Relaxed point defects in Nb3GeN (Cmcm)

Each is one defect in a periodic cell, named by the atoms that it adds and removes. Nearby atoms may have rearranged, and its site needn't be the most stable one. Unless it was free, the lattice is the bulk crystal's, which may come from another functional.

One interstitial He atom (Ge4HeN4Nb12), relaxed in r2SCAN with the lattice free:
21
Lattice="-1.6442 -5.3336 0.0002 -5.0868 5.3825 -0.0002 -11.7406 -5.2597 -8.2384" pbc="T T T"
N -11.813 -5.278 -8.203
Nb -15.152 -1.306 -8.028
Nb -13.356 -6.734 -7.808
He -10.713 -5.796 -6.204
Nb -12.028 -4.422 -6.204
Ge -9.983 -2.816 -6.204
Ge -13.639 -2.451 -6.204
Nb -13.319 0.441 -6.204
Nb -11.712 -1.401 -4.599
Nb -8.421 -1.356 -4.379
N -10.168 0.056 -4.205
N -8.317 -5.329 -4.104
Nb -10.098 -3.952 -3.752
Nb -6.777 -3.88 -3.732
Nb -5.016 -5.904 -2.09
Ge -5.059 -2.644 -2.133
Nb -6.737 -0.545 -2.08
Ge -6.779 2.714 -2.036
Nb -3.412 -3.905 -0.438
Nb -5.088 1.357 -0.417
N -3.306 -0.02 -0.065
